Relaxed point defects in VTi4N5 (Immm)

Each is one defect in a periodic cell, named by the atoms that it adds and removes. Nearby atoms may have rearranged, and its site needn't be the most stable one. Unless it was free, the lattice is the bulk crystal's, which may come from another functional.

One interstitial H atom (HN30Ti24V6), relaxed in r2SCAN with the lattice free:
61
Lattice="-0.0035 -0.0131 -8.4474 -4.4993 -7.5107 -14.7966 -8.9985 -0.046 -29.5698" pbc="T T T"
Ti -12.004 -6.08 -46.478
N -11.999 -6.044 -44.358
Ti -11.992 -6.082 -42.247
N -10.511 -4.577 -42.246
V -10.307 -7.478 -40.093
N -11.996 -6.073 -40.13
Ti -10.501 -4.525 -40.138
N -10.49 -7.544 -38.022
N -10.503 -4.566 -38.026
Ti -9.016 -3.082 -38.039
V -10.483 -7.527 -35.919
N -8.997 -6.032 -35.913
Ti -10.5 -4.524 -35.91
N -9.004 -3.048 -35.916
N -8.998 -0.068 -35.888
Ti -8.992 -6.039 -33.811
Ti -9.029 -3.098 -33.794
N -8.957 -5.984 -31.685
Ti -7.511 -4.514 -31.697
N -9.001 -3.025 -31.694
Ti -7.494 -1.538 -31.605
N -7.496 -7.53 -29.578
Ti -8.988 -6.043 -29.563
N -7.497 -4.545 -29.579
N -7.499 -1.543 -29.595
Ti -7.505 -1.585 -27.629
N -6.041 -5.98 -27.463
Ti -7.49 -4.513 -27.458
N -5.998 -3.028 -27.467
N -5.999 -0.055 -27.438
H -7.497 -0.662 -25.857
N -7.501 -7.525 -25.353
N -7.499 -4.531 -25.354
Ti -5.972 -3.083 -25.359
Ti -6.013 -6.02 -25.337
N -7.496 -1.547 -25.322
V -4.515 -7.507 -23.247
N -6.002 -6.01 -23.237
N -5.994 -3.018 -23.246
Ti -6.002 -6.037 -21.139
N -4.493 -4.545 -21.124
Ti -5.981 -3.057 -21.129
N -4.498 -1.544 -21.123
V -4.69 -7.444 -18.973
Ti -4.5 -4.491 -19.016
Ti -4.508 -1.509 -19.007
N -4.51 -7.51 -16.902
N -4.49 -4.534 -16.904
Ti -3.006 -3.033 -16.897
N -4.486 -1.543 -16.895
V -3.005 -0.029 -16.893
Ti -4.494 -4.494 -14.788
N -2.999 -3.006 -14.787
Ti -4.492 -1.502 -14.789
Ti -2.994 -3.031 -12.675
N -1.514 -1.538 -12.672
V -2.993 -0.024 -12.672
N -3 -2.998 -10.563
Ti -1.501 -1.498 -10.566
N -1.501 -1.523 -8.449
Ti -1.493 -1.489 -6.334
